Relaxed crystal structures

TiNb3Se6 (P6322), relaxed in r2SCAN+rVV10:
{"group": "P6_322", "cell": {"a": 6.02, "c": 13.003}, "sites": [["Ti", "2c", "1/3", "2/3", 0.25], ["Nb", "2a", 0, 0, 0], ["Nb", "4f", "1/3", "2/3", 1.0001], ["Se", "12i", 0.3332, 0.0041, 0.3717]]}

HfNbSe4 (P63/mmc), relaxed in r2SCAN+rVV10:
{"group": "P6_3/mmc", "cell": {"a": 3.605, "c": 25.219}, "sites": [["Hf", "2a", 0, 0, 0], ["Nb", "2b", 0, 0, 0.25], ["Se", "4f", "1/3", "2/3", 0.0643], ["Se", "4f", "1/3", "2/3", 0.6854]]}

Na2NbSe3 (P63/mcm), relaxed in r2SCAN+rVV10:
{"group": "P6_3/mcm", "cell": {"a": 6.727, "c": 13.93}, "sites": [["Nb", "4d", "1/3", "2/3", 0], ["Na", "2b", 0, 0, 0], ["Na", "6g", 0.6786, 0, 0.25], ["Se", "12k", 0.3588, 0, 0.1087]]}

K2NbSe3 (C2/m), relaxed in r2SCAN+rVV10:
{"group": "C2/m", "cell": {"a": 7.141, "b": 12.326, "c": 7.809, "beta": 108.01}, "sites": [["Nb", "4g", 0, 0.1699, 0], ["K", "2b", 0, 0.5, 0], ["K", "2c", 0, 0, 0.5], ["K", "4h", 0, 0.6494, 0.5], ["Se", "4i", 0.1802, 0, 0.1903], ["Se", "8j", 0.2578, 0.306, 0.2017]]}

NbSiSe3 (R-3), relaxed in r2SCAN+rVV10:
{"group": "R-3", "cell": {"a": 6.373, "c": 19.688}, "sites": [["Nb", "6c", 0, 0, 0.3335], ["Si", "6c", 0, 0, 0.0575], ["Se", "18f", 0.3463, 0.0004, 0.0865]]}

SrNbSe3 (Pnma), relaxed in r2SCAN+rVV10:
{"group": "Pnma", "cell": {"a": 7.306, "b": 9.973, "c": 6.815}, "sites": [["Sr", "4c", 0.0923, 0.25, 0.965], ["Nb", "4b", 0, 0, 0.5], ["Se", "4c", 0.4925, 0.25, 0.0955], ["Se", "8d", 0.3074, 0.0457, 0.6837]]}

CaNbSe3 (R-3), relaxed in r2SCAN+rVV10:
{"group": "R-3", "cell": {"a": 6.841, "c": 19.078}, "sites": [["Ca", "6c", 0, 0, 0.351], ["Nb", "6c", 0, 0, 0.165], ["Se", "18f", 0.3298, 0.0375, 0.2444]]}
